Relaxed structures: MgCd4O5

Films of MgCd4O5 with (100) faces were cut to different thicknesses. Each has the bulk's composition, and bare surfaces. Indices refer to the conventional cell of the ordered crystal (I-4). The in-plane lattice was held at the bulk's, and all atoms relaxed.

The (100) surface of MgCd4O5 (I-4), 3.9 Å film, relaxed in PBEsol (VASP):
10
Lattice="7.835 0 0 0 4.9818 0 0 0 16.2149" pbc="T T F"
O 2.533 1.854 6.996
O 5.255 3.748 7.096
Cd 6.621 2.22 7.342
Cd 2.1 4.857 7.366
O 0 0.657 8.107
Mg 3.918 2.632 8.107
Cd 5.735 4.857 8.849
Cd 1.214 2.22 8.872
O 2.58 3.748 9.119
O 5.302 1.854 9.218

The (100) surface of MgCd4O5 (I-4), 7.8 Å film, relaxed in PBEsol (VASP):
20
Lattice="7.835 0 0 0 4.9818 0 0 0 20.1328" pbc="T T F"
O 2.663 1.875 6.614
Cd 6.855 2.322 7.079
Cd 2.096 0.102 7.374
O 5.348 3.625 7.361
Mg 3.827 2.528 8.009
O 0.074 0.909 8.108
O 2.493 3.685 8.913
Cd 6.154 4.834 8.994
O 4.572 1.302 9.48
Cd 0.821 2.482 9.574
Cd 3.097 4.973 10.559
O 7.181 3.793 10.653
Cd 5.598 2.343 11.139
O 1.425 1.194 11.22
O 3.844 3.4 12.025
Mg 0.091 0.037 12.124
O 6.405 1.134 12.772
Cd 1.821 2.592 12.758
Cd 4.898 4.813 13.054
O 1.255 4.366 13.518

The (100) surface of MgCd4O5 (I-4), 11.8 Å film, relaxed in PBEsol (VASP):
30
Lattice="7.835 0 0 0 4.9818 0 0 0 24.0507" pbc="T T F"
O 2.626 1.863 6.588
Cd 6.96 2.393 7.151
O 5.382 3.638 7.31
Cd 2.066 0.105 7.396
Mg 3.835 2.553 7.931
O 0.111 0.95 8.208
O 2.493 3.658 8.906
Cd 6.134 4.874 8.948
O 4.585 1.376 9.424
Cd 0.898 2.43 9.746
Cd 3.153 0.048 10.477
O 7.159 3.762 10.552
Cd 5.497 2.444 11.134
O 1.473 1.102 11.404
O 3.918 3.686 12.025
Mg 0 4.913 12.025
O 6.362 1.102 12.646
Cd 2.338 2.444 12.917
O 0.676 3.762 13.499
Cd 4.682 0.048 13.574
Cd 6.937 2.43 14.305
O 3.25 1.376 14.627
O 5.342 3.658 15.145
Cd 1.701 4.874 15.103
O 7.724 0.95 15.842
Mg 4 2.553 16.12
Cd 5.769 0.105 16.655
O 2.453 3.638 16.741
Cd 0.875 2.393 16.9
O 5.209 1.863 17.463

The (100) surface of MgCd4O5 (I-4), 15.7 Å film, relaxed in PBEsol (VASP):
40
Lattice="7.835 0 0 0 4.9818 0 0 0 27.9687" pbc="T T F"
O 2.544 1.914 6.642
Cd 6.951 2.396 7.138
O 5.363 3.632 7.292
Cd 2.043 0.124 7.434
Mg 3.817 2.57 7.95
O 0.072 0.942 8.21
O 2.508 3.694 8.945
Cd 6.094 4.868 8.941
O 4.571 1.387 9.434
Cd 0.887 2.451 9.704
Cd 3.169 0.064 10.538
O 7.135 3.755 10.535
Cd 5.492 2.427 11.162
O 1.448 1.131 11.367
Mg 7.818 4.933 11.981
O 3.953 3.704 12.071
O 6.346 1.077 12.674
Cd 2.321 2.475 12.872
O 0.682 3.822 13.46
Cd 4.753 4.943 13.702
Cd 7 2.452 14.266
O 3.236 1.331 14.509
Cd 1.597 4.965 15.096
O 5.407 3.568 15.295
O 7.799 1.213 15.898
Mg 3.934 2.442 15.988
O 2.47 3.622 16.601
Cd 6.261 4.918 16.807
O 4.618 1.264 17.434
Cd 0.749 2.555 17.43
Cd 3.031 4.942 18.264
O 7.181 3.878 18.535
O 1.409 1.203 19.023
Cd 5.658 2.377 19.028
O 3.845 3.433 19.758
Mg 0.101 0.079 20.019
Cd 1.874 2.615 20.535
O 6.39 1.141 20.676
Cd 4.801 4.887 20.83
O 1.374 4.404 21.326
